Relaxed structures: P21/m ZrSe3(001) on R-3 Y6WO12(10-11)

4 cells of ZrSe3(001) on 2 of Y6WO12(10-11), with [110] along [1-10-1]; the film is strained by +2.7% and −2.7% in the plane and +0.4% along its normal. The learned potential PET-MAD placed the film on the substrate, for up to three pairs of terminations. DFT then relaxed up to 6 Å on each side of the interface, with the rest of the substrate held and the rest of the film rigid, and the same atoms of each slab alone.

The interface (72 O, 72 Se, 6 W, 36 Y and 24 Zr atoms), relaxed in r2SCAN+rVV10:
210
Lattice="6.4185 0 0 -1.9337 12.6905 0 0 0 60.48" pbc="T T F"
O 5.461 5.698 7.275
O 4.495 12.043 7.275
O 3.87 2.606 7.552
O 2.904 8.952 7.552
Y 4.643 0.213 7.653
Y 3.676 6.558 7.653
O 2.247 1.038 8.685
W 2.546 2.84 8.748
O 2.632 4.826 8.675
O 1.28 7.383 8.685
W 1.58 9.185 8.748
O 1.666 11.171 8.675
O 0.691 3.163 8.885
O -0.276 9.508 8.885
Y 0.167 5.489 9.097
Y -0.8 11.834 9.097
O 5.541 0.441 9.537
O 4.575 6.786 9.537
O 3.304 2.874 10.421
O 2.337 9.22 10.421
Y 5.649 2.377 10.523
Y 4.682 8.722 10.523
Y 3.497 5.376 10.923
Y 2.53 11.722 10.923
O 5.543 4.525 10.975
O 4.576 10.87 10.975
O 1.397 6.01 11.19
O 0.43 12.355 11.19
O 4.669 0.988 12.067
O 3.702 7.333 12.067
O 0.583 2.51 12.219
O -0.384 8.855 12.219
Y 2.553 1.578 12.333
Y 1.586 7.923 12.333
Y 0.579 4.65 12.796
Y -0.388 10.995 12.796
O 2.956 4.229 12.909
O 1.989 10.574 12.909
O 1.274 0.291 13.652
O 0.307 6.636 13.652
Y 5.769 1.464 13.861
Y 4.802 7.81 13.861
O 5.376 3.809 14.296
O 4.409 10.154 14.296
O 3.3 2.182 14.556
O 2.334 8.527 14.556
W 3.518 4.095 14.755
W 2.551 10.44 14.755
O 3.735 6.007 14.955
O 2.769 12.352 14.955
O 1.66 4.38 15.215
O 0.693 10.726 15.215
Y 2.234 0.38 15.65
Y 1.267 6.725 15.65
O 0.31 1.553 15.859
O -0.657 7.899 15.859
O 4.08 3.96 16.602
O 3.113 10.306 16.602
Y 0.039 3.539 16.714
Y -0.928 9.884 16.714
Y 5.477 0.178 17.185
Y 4.51 6.523 17.185
O 0.095 5.676 17.306
O -0.872 12.021 17.306
O 3.373 0.828 17.452
O 2.406 7.173 17.452
O 5.596 2.142 18.303
O 4.63 8.487 18.303
O 1.489 3.639 18.449
O 0.522 9.984 18.449
Y 3.493 2.792 18.57
Y 2.526 9.137 18.57
Y 1.546 5.776 19.041
Y 0.579 12.121 19.041
O 3.923 5.354 19.153
O 2.956 11.7 19.153
O 2.241 1.416 19.897
O 1.274 7.761 19.897
Y 0.305 2.591 20.13
Y -0.661 8.937 20.126
O -0.098 4.944 20.446
O -1.062 11.293 20.452
O 4.266 3.296 20.788
O 3.299 9.644 20.784
W 4.502 5.233 20.975
W 3.537 11.578 20.98
O 5.658 0.786 21.272
O 4.687 7.131 21.264
O 2.648 5.501 21.473
O 1.679 11.857 21.466
Y 3.203 1.523 21.902
Y 2.241 7.869 21.898
O 1.287 2.661 22.118
O 0.325 9.007 22.104
O 5.148 4.995 22.771
O 4.172 11.333 22.775
Y 0.127 10.951 23.032
Y 1.088 4.606 23.051
O 2.037 0.434 23.581
Y 0.022 1.35 23.581
O 1.078 6.783 23.571
Y -0.94 7.697 23.57
O 4.248 2.048 23.84
O 3.286 8.403 23.823
O 0.155 3.28 24.619
O -0.785 9.626 24.592
Y 4.605 4.177 24.707
O 2.523 4.735 24.692
Y 3.666 10.502 24.727
O 1.583 11.077 24.661
Y 3.553 0.435 25.169
O 4.687 6.363 25.204
Y 2.589 6.808 25.166
O 3.735 12.684 25.224
Se 1.677 2.617 27.853
Se 4.001 4.484 27.934
Se 3.904 9.051 27.897
Se 6.056 1.348 27.992
Se -0.399 5.827 27.983
Se 1.85 7.654 27.98
Se -0.197 10.86 27.955
Se 1.845 12.214 28.037
Zr -0.346 3.58 29.546
Zr 3.978 6.745 29.541
Zr 1.682 0.428 29.558
Zr 1.841 9.947 29.562
Se 1.805 5.174 30.549
Se 3.877 2.01 30.558
Se -0.306 8.351 30.552
Se 4.024 11.517 30.561
Se 4.999 5.176 31.531
Se 2.911 8.342 31.514
Se 0.817 11.521 31.544
Se 0.671 2.011 31.553
Zr 4.923 0.418 32.527
Zr 2.834 3.59 32.527
Zr 0.746 6.763 32.527
Zr -1.342 9.936 32.527
Se 2.944 1.267 34.145
Se 0.856 4.44 34.145
Se 5.186 7.612 34.145
Se 3.098 10.785 34.145
Se 4.787 2.721 34.193
Se 2.7 5.894 34.193
Se 0.612 9.067 34.193
Se -1.477 12.239 34.193
Se 0.749 2.009 37.394
Se 5.08 5.182 37.394
Se 2.992 8.354 37.394
Se 0.904 11.527 37.394
Se 4.674 0.298 37.453
Se 2.586 3.471 37.453
Se 0.498 6.643 37.453
Se 4.828 9.816 37.453
Zr 2.691 1.145 39.068
Zr 0.603 4.318 39.068
Zr 4.934 7.49 39.068
Zr 2.846 10.663 39.068
Se 4.863 2.728 40.05
Se 2.775 5.901 40.05
Se 0.687 9.074 40.05
Se -1.401 12.246 40.05
Se 1.649 2.728 41.049
Se -0.439 5.901 41.049
Se 3.892 9.074 41.049
Se 1.804 12.246 41.049
Zr 5.909 1.14 42.034
Zr 3.821 4.313 42.034
Zr 1.733 7.486 42.034
Zr -0.355 10.658 42.034
Se 1.443 0.271 43.7
Se 3.93 1.99 43.652
Se 5.774 3.444 43.7
Se 1.842 5.162 43.652
Se 3.686 6.617 43.7
Se -0.246 8.335 43.652
Se 1.598 9.789 43.7
Se 4.084 11.508 43.652
Se 1.736 2.732 46.901
Se -0.353 5.904 46.901
Se 3.978 9.077 46.901
Se 1.89 12.249 46.901
Se 5.66 1.021 46.961
Se 3.572 4.193 46.961
Se 1.484 7.366 46.961
Se -0.604 10.538 46.961
Zr 3.678 1.868 48.575
Zr 1.59 5.04 48.575
Zr -0.498 8.213 48.575
Zr 3.832 11.386 48.575
Se 1.52 0.283 49.572
Se 5.85 3.455 49.572
Se 3.762 6.628 49.572
Se 1.674 9.8 49.572
Se 4.723 0.279 50.542
Se 2.635 3.451 50.542
Se 0.547 6.624 50.542
Se 4.878 9.796 50.542
Zr 0.478 1.868 51.553
Zr 4.808 5.041 51.553
Zr 2.72 8.213 51.553
Zr 0.632 11.386 51.553
Se 2.494 0.918 53.189
Se 4.866 2.81 53.167
Se 0.406 4.091 53.189
Se 2.778 5.983 53.167
Se 4.737 7.264 53.189
Se 0.69 9.155 53.167
Se 2.649 10.436 53.189
Se -1.398 12.328 53.167

The strained slab of P21/m ZrSe3(001) alone (72 Se and 24 Zr atoms), relaxed in r2SCAN+rVV10:
96
Lattice="6.4185 0 0 -1.9337 12.6905 0 0 0 38.4" pbc="T T F"
Se 6.097 1.396 6.581
Se 1.67 2.637 6.589
Se 4.008 4.569 6.582
Se -0.418 5.81 6.589
Se 1.921 7.741 6.581
Se 3.913 8.982 6.589
Se -0.167 10.914 6.581
Se 1.825 12.155 6.589
Zr 1.716 0.428 8.209
Zr -0.372 3.601 8.21
Zr 3.959 6.774 8.21
Zr 1.871 9.946 8.21
Se 3.883 2.015 9.201
Se 1.795 5.187 9.201
Se -0.293 8.36 9.201
Se 4.037 11.533 9.201
Se 0.671 2.014 10.19
Se 5.001 5.187 10.191
Se 2.913 8.36 10.191
Se 0.825 11.532 10.191
Zr 4.926 0.427 11.175
Zr 2.838 3.6 11.175
Zr 0.75 6.773 11.175
Zr -1.338 9.945 11.175
Se 2.947 1.277 12.793
Se 4.791 2.731 12.841
Se 0.859 4.449 12.793
Se 2.703 5.904 12.841
Se 5.19 7.622 12.793
Se 0.615 9.076 12.841
Se 3.102 10.795 12.793
Se -1.473 12.249 12.841
Se 0.753 2.019 16.042
Se 5.083 5.191 16.042
Se 2.995 8.364 16.042
Se 0.907 11.537 16.042
Se 4.678 0.308 16.102
Se 2.59 3.48 16.102
Se 0.501 6.653 16.102
Se 4.832 9.825 16.102
Zr 2.695 1.155 17.716
Zr 0.607 4.327 17.716
Zr 4.937 7.5 17.716
Zr 2.849 10.673 17.716
Se 4.867 2.738 18.698
Se 2.779 5.911 18.698
Se 0.69 9.083 18.698
Se -1.398 12.256 18.698
Se 1.653 2.738 19.698
Se -0.435 5.911 19.698
Se 3.895 9.083 19.698
Se 1.807 12.256 19.698
Zr 5.912 1.15 20.682
Zr 3.824 4.322 20.682
Zr 1.736 7.495 20.682
Zr -0.352 10.668 20.682
Se 1.447 0.281 22.348
Se 3.933 1.999 22.3
Se 5.777 3.454 22.348
Se 1.845 5.172 22.3
Se 3.689 6.626 22.348
Se -0.243 8.345 22.3
Se 1.601 9.799 22.348
Se 4.088 11.517 22.3
Se 1.739 2.741 25.549
Se -0.349 5.914 25.549
Se 3.981 9.086 25.549
Se 1.893 12.259 25.549
Se 5.664 1.03 25.609
Se 3.576 4.203 25.609
Se 1.488 7.375 25.609
Se -0.6 10.548 25.609
Zr 3.681 1.877 27.224
Zr 1.593 5.05 27.224
Zr -0.495 8.223 27.224
Zr 3.836 11.395 27.224
Se 1.523 0.292 28.22
Se 5.854 3.465 28.22
Se 3.766 6.637 28.22
Se 1.677 9.81 28.22
Se 4.727 0.288 29.191
Se 2.639 3.461 29.191
Se 0.551 6.633 29.191
Se 4.881 9.806 29.191
Zr 0.481 1.878 30.201
Zr 4.812 5.05 30.201
Zr 2.724 8.223 30.201
Zr 0.636 11.396 30.201
Se 2.498 0.928 31.837
Se 4.87 2.82 31.815
Se 0.41 4.101 31.837
Se 2.781 5.992 31.815
Se 4.74 7.273 31.837
Se 0.693 9.165 31.815
Se 2.652 10.446 31.837
Se -1.395 12.338 31.815

The interface (72 O, 72 Se, 6 W, 36 Y and 24 Zr atoms), relaxed in r2SCAN+rVV10:
210
Lattice="6.4185 0 0 -1.9337 12.6905 0 0 0 60.48" pbc="T T F"
O 4.346 0.908 7.492
O 3.379 7.253 7.492
O 0.567 2.704 7.608
O -0.4 9.049 7.608
Y 2.611 1.9 7.878
Y 1.644 8.245 7.878
O 3.005 4.144 8.356
O 2.038 10.489 8.356
Y 0.796 4.567 8.525
Y -0.17 10.912 8.525
O 1.367 0.31 8.803
O 0.4 6.656 8.803
Y 5.761 1.414 8.95
Y 4.794 7.759 8.95
O 5.439 3.817 9.719
O 4.472 10.162 9.719
O 3.285 2.219 10.04
O 2.318 8.564 10.04
W 3.622 4.142 10.146
W 2.655 10.488 10.146
O 3.789 6.002 10.322
O 2.822 12.347 10.322
O 1.663 4.468 10.592
O 0.696 10.813 10.592
Y 2.201 0.444 11.025
Y 1.234 6.79 11.025
O 0.281 1.538 11.117
O -0.686 7.883 11.117
O 4.097 3.985 12.003
O 3.13 10.331 12.003
Y 0.053 3.515 12.055
Y -0.914 9.86 12.055
Y 5.477 0.178 12.533
Y 4.51 6.523 12.533
O 0.095 5.676 12.654
O -0.872 12.021 12.654
O 3.373 0.828 12.8
O 2.406 7.173 12.8
O 5.596 2.142 13.651
O 4.63 8.487 13.651
O 1.489 3.639 13.797
O 0.522 9.984 13.797
Y 3.493 2.792 13.918
Y 2.526 9.137 13.918
Y 1.546 5.776 14.389
Y 0.579 12.121 14.389
O 3.923 5.354 14.501
O 2.956 11.7 14.501
O 2.241 1.416 15.245
O 1.274 7.761 15.245
Y 0.317 2.59 15.454
Y -0.649 8.935 15.454
O -0.076 4.934 15.888
O -1.043 11.28 15.888
O 4.267 3.307 16.148
O 3.3 9.653 16.148
W 4.485 5.22 16.348
W 3.518 11.565 16.348
O 5.669 0.787 16.548
O 4.702 7.132 16.548
O 2.627 5.505 16.808
O 1.66 11.851 16.808
Y 3.2 1.505 17.242
Y 2.234 7.85 17.242
O 1.277 2.679 17.451
O 0.31 9.024 17.451
O 5.047 5.086 18.195
O 4.08 11.431 18.195
Y 1.006 4.664 18.307
Y 0.039 11.01 18.307
Y 0.025 1.303 18.778
Y -0.942 7.648 18.778
O 2.029 0.456 18.899
O 1.062 6.801 18.899
O 4.34 1.953 19.045
O 3.373 8.298 19.045
O 0.145 3.267 19.896
O -0.822 9.612 19.896
O 2.457 4.753 20.046
O 1.493 11.102 20.037
Y 4.458 3.901 20.18
Y 3.49 10.246 20.169
Y 3.468 0.569 20.636
Y 2.499 6.911 20.638
O 5.843 0.119 20.696
O 4.87 6.453 20.705
O 3.236 2.547 21.581
O 2.268 8.89 21.564
Y 1.306 3.666 21.684
Y 0.341 10.011 21.668
O 0.901 5.98 22.14
O -0.065 12.326 22.121
O 4.255 10.774 22.347
O 5.224 4.431 22.373
W 5.358 6.303 22.562
O -0.736 8.218 22.645
W 4.391 12.64 22.552
O 0.216 1.88 22.659
O 4.512 0.218 22.981
O 3.544 6.581 23
Y 4.19 2.679 23.7
Y 3.208 9.029 23.683
O 1.196 10.114 23.839
O 2.167 3.784 23.881
Y 1.749 5.866 24.247
Y 0.787 12.185 24.219
O -1.411 12.651 24.35
O -0.457 6.326 24.372
Y 0.93 2.193 24.825
Y -0.047 8.57 24.826
O 2.996 1.396 25.02
O 2.01 7.781 25.056
O 4.621 9.614 25.113
O 5.585 3.176 25.204
Se 1.304 5.726 27.642
Se 1.552 10.957 27.641
Se 1.371 1.399 27.831
Se 3.402 2.608 27.774
Se 3.694 7.746 27.771
Se 3.59 12.118 27.761
Se 5.708 4.532 27.887
Se -0.708 8.952 27.873
Zr 3.463 0.423 29.379
Zr 1.372 3.6 29.422
Zr -0.705 6.75 29.419
Zr 3.61 9.925 29.383
Se 5.621 2.002 30.396
Se 3.536 5.18 30.39
Se 1.465 8.343 30.381
Se -0.637 11.519 30.38
Se 2.418 1.988 31.383
Se 0.34 5.181 31.404
Se 4.659 8.357 31.384
Se 2.565 11.515 31.358
Zr 0.255 0.415 32.363
Zr 4.585 3.588 32.363
Zr 2.497 6.76 32.363
Zr 0.409 9.933 32.363
Se 4.694 1.264 33.981
Se 0.12 2.719 34.029
Se 2.606 4.437 33.981
Se 4.45 5.891 34.029
Se 0.518 7.61 33.981
Se 2.362 9.064 34.029
Se -1.57 10.782 33.981
Se 0.274 12.237 34.029
Se 2.5 2.006 37.23
Se 0.412 5.179 37.23
Se 4.742 8.352 37.23
Se 2.654 11.524 37.23
Se 0.006 0.295 37.289
Se 4.337 3.468 37.289
Se 2.248 6.641 37.289
Se 0.16 9.813 37.289
Zr 4.442 1.143 38.904
Zr 2.354 4.315 38.904
Zr 0.266 7.488 38.904
Zr 4.596 10.66 38.904
Se 0.195 2.726 39.886
Se 4.526 5.898 39.886
Se 2.438 9.071 39.886
Se 0.349 12.244 39.886
Se 3.4 2.726 40.885
Se 1.312 5.898 40.885
Se -0.776 9.071 40.885
Se 3.554 12.244 40.885
Zr 1.241 1.138 41.87
Zr 5.571 4.31 41.87
Zr 3.483 7.483 41.87
Zr 1.395 10.656 41.87
Se 3.194 0.269 43.536
Se 5.68 1.987 43.488
Se 1.106 3.441 43.536
Se 3.592 5.16 43.488
Se -0.982 6.614 43.536
Se 1.504 8.332 43.488
Se 3.348 9.787 43.536
Se -0.584 11.505 43.488
Se 3.486 2.729 46.737
Se 1.398 5.902 46.737
Se -0.69 9.074 46.737
Se 3.64 12.247 46.737
Se 0.992 1.018 46.796
Se 5.323 4.19 46.796
Se 3.235 7.363 46.796
Se 1.147 10.536 46.796
Zr 5.428 1.865 48.411
Zr 3.34 5.038 48.411
Zr 1.252 8.21 48.411
Zr -0.836 11.383 48.411
Se 3.27 0.28 49.408
Se 1.182 3.453 49.408
Se -0.906 6.625 49.408
Se 3.425 9.798 49.408
Se 0.056 0.276 50.378
Se 4.386 3.449 50.378
Se 2.298 6.621 50.378
Se 0.21 9.794 50.378
Zr 2.228 1.865 51.389
Zr 0.14 5.038 51.389
Zr 4.471 8.211 51.389
Zr 2.383 11.383 51.389
Se 4.245 0.916 53.025
Se 0.198 2.807 53.003
Se 2.157 4.088 53.025
Se 4.529 5.98 53.003
Se 0.069 7.261 53.025
Se 2.441 9.153 53.003
Se 4.399 10.434 53.025
Se 0.352 12.325 53.003

The interface (72 O, 72 Se, 6 W, 36 Y and 24 Zr atoms), relaxed in r2SCAN+rVV10:
210
Lattice="6.4185 0 0 -1.9337 12.6905 0 0 0 60.48" pbc="T T F"
O 3.315 2.957 7.577
O 2.348 9.302 7.577
Y 5.414 2.535 7.702
Y 4.447 8.88 7.702
O 5.459 4.581 8.154
Y 3.364 5.119 8.202
O 4.492 10.927 8.154
Y 2.397 11.464 8.202
O 1.437 6.046 8.288
O 0.47 12.392 8.288
O 4.743 0.945 9.029
O 3.776 7.29 9.029
Y 2.533 1.624 9.283
O 0.517 2.553 9.277
Y 1.567 7.969 9.283
O -0.449 8.898 9.277
Y 0.474 4.734 9.808
Y -0.493 11.079 9.808
O 2.845 4.269 10.097
O 1.878 10.614 10.097
O 1.267 0.323 10.766
O 0.3 6.669 10.766
Y 5.773 1.453 10.97
Y 4.806 7.798 10.97
O 5.351 3.812 11.395
O 4.385 10.157 11.395
O 3.323 2.181 11.637
O 2.356 8.526 11.637
W 3.497 4.072 11.908
W 2.53 10.417 11.908
O 3.741 6.007 12.075
O 2.774 12.352 12.075
O 1.683 4.374 12.43
O 0.716 10.72 12.43
Y 2.234 0.38 12.77
Y 1.267 6.725 12.77
O 0.31 1.553 12.979
O -0.657 7.899 12.979
O 4.08 3.96 13.722
O 3.113 10.306 13.722
Y 0.039 3.539 13.834
Y -0.928 9.884 13.834
Y 5.477 0.178 14.305
Y 4.51 6.523 14.305
O 0.095 5.676 14.426
O -0.872 12.021 14.426
O 3.373 0.828 14.572
O 2.406 7.173 14.572
O 5.596 2.142 15.423
O 4.63 8.487 15.423
O 1.489 3.639 15.569
O 0.522 9.984 15.569
Y 3.493 2.792 15.69
Y 2.526 9.137 15.69
Y 1.546 5.776 16.161
Y 0.579 12.121 16.161
O 3.923 5.354 16.273
O 2.956 11.7 16.273
O 2.241 1.416 17.017
O 1.274 7.761 17.017
Y 0.317 2.59 17.226
Y -0.649 8.935 17.226
O -0.076 4.934 17.66
O -1.043 11.28 17.66
O 4.267 3.307 17.92
O 3.3 9.653 17.92
W 4.485 5.22 18.12
W 3.518 11.565 18.12
O 5.669 0.787 18.32
O 4.702 7.132 18.32
O 2.627 5.505 18.58
O 1.66 11.851 18.58
Y 3.2 1.505 19.014
Y 2.234 7.85 19.014
O 1.277 2.679 19.223
O 0.31 9.024 19.223
O 5.047 5.086 19.967
O 4.08 11.431 19.967
Y 1.006 4.664 20.079
Y 0.039 11.01 20.079
Y 0.013 1.361 20.493
Y -0.938 7.71 20.523
O 1.989 0.472 20.648
O 1.038 6.793 20.655
O 4.306 1.972 20.847
O 3.363 8.268 20.803
O 0.181 3.265 21.742
O -0.816 9.623 21.692
O 2.443 4.727 21.851
Y 3.468 10.206 21.898
O 1.479 11.147 21.852
Y 4.459 3.897 21.968
O 5.763 0.025 22.264
Y 3.359 0.582 22.433
O 4.82 6.375 22.351
Y 2.412 6.868 22.408
O 2.287 8.857 23.231
O 3.271 2.61 23.424
Y 1.27 3.73 23.655
Y 0.361 10.139 23.698
O 0.82 6 23.838
O -0.215 12.479 23.785
W 6.285 0.034 23.983
W 5.375 6.402 24.082
O 5.299 4.402 24.236
O 4.277 10.822 24.21
O 0.14 1.852 24.329
O -0.714 8.164 24.347
O 4.563 0.342 24.613
O 3.683 6.593 24.759
Y 3.174 9.009 25.2
Y 4.418 2.568 25.262
O 1.521 10.123 25.434
O 2.313 3.176 25.872
Se -0.018 6.298 27.534
Se -0.163 1.42 27.551
Se 1.916 3.075 27.624
Se 4.151 0.027 27.742
Se 4.331 4.661 27.699
Se 2.065 7.77 27.701
Se -0.061 10.957 27.694
Se 4.391 9.57 27.769
Zr 2.125 5.481 29.137
Zr 4.231 2.32 29.217
Zr 0.026 8.639 29.245
Zr 4.335 11.856 29.274
Se 2.033 0.741 30.247
Se -0.007 3.881 30.224
Se 4.289 7.063 30.247
Se 2.185 10.245 30.265
Se 5.248 0.77 31.236
Se 3.161 3.911 31.178
Se 1.087 7.039 31.192
Se -1.02 10.247 31.232
Zr 1.004 2.312 32.212
Zr 5.335 5.484 32.212
Zr 3.247 8.657 32.212
Zr 1.159 11.83 32.212
Se 5.444 3.161 33.83
Se 3.356 6.334 33.83
Se 1.268 9.507 33.83
Se -0.82 12.679 33.83
Se 2.957 1.443 33.878
Se 0.869 4.616 33.878
Se 5.2 7.788 33.878
Se 3.112 10.961 33.878
Se 5.338 0.731 37.079
Se 0.756 2.192 37.139
Se 3.25 3.903 37.079
Se 5.086 5.365 37.139
Se 1.161 7.076 37.079
Se 2.998 8.537 37.139
Se -0.927 10.248 37.079
Se 0.91 11.71 37.139
Zr 5.192 3.039 38.753
Zr 3.104 6.212 38.753
Zr 1.016 9.385 38.753
Zr -1.072 12.557 38.753
Se 3.033 1.45 39.735
Se 0.945 4.622 39.735
Se -1.143 7.795 39.735
Se 3.187 10.968 39.735
Se -0.181 1.45 40.734
Se 4.15 4.622 40.734
Se 2.062 7.795 40.734
Se -0.026 10.968 40.734
Zr 1.991 3.034 41.719
Zr -0.097 6.207 41.719
Zr 4.233 9.38 41.719
Zr 2.145 12.552 41.719
Se 2.1 0.711 43.337
Se 0.012 3.884 43.337
Se 4.342 7.057 43.337
Se 2.254 10.229 43.337
Se 3.944 2.166 43.385
Se 1.856 5.338 43.385
Se -0.232 8.511 43.385
Se 4.098 11.683 43.385
Se -0.095 1.453 46.586
Se 1.742 2.915 46.646
Se 4.236 4.626 46.586
Se -0.346 6.087 46.646
Se 2.148 7.798 46.586
Se 3.984 9.26 46.646
Se 0.06 10.971 46.586
Se 1.896 12.432 46.646
Zr 1.847 0.589 48.26
Zr -0.241 3.762 48.26
Zr 4.09 6.935 48.26
Zr 2.002 10.107 48.26
Se 4.02 2.177 49.257
Se 1.932 5.349 49.257
Se -0.156 8.522 49.257
Se 4.174 11.695 49.257
Se 0.805 2.173 50.227
Se 5.136 5.345 50.227
Se 3.048 8.518 50.227
Se 0.96 11.691 50.227
Zr 5.066 0.59 51.238
Zr 2.978 3.762 51.238
Zr 0.89 6.935 51.238
Zr -1.198 10.107 51.238
Se 3.036 1.532 52.852
Se 4.995 2.812 52.874
Se 0.948 4.704 52.852
Se 2.907 5.985 52.874
Se -1.14 7.877 52.852
Se 0.819 9.158 52.874
Se 3.19 11.049 52.852
Se -1.269 12.33 52.874
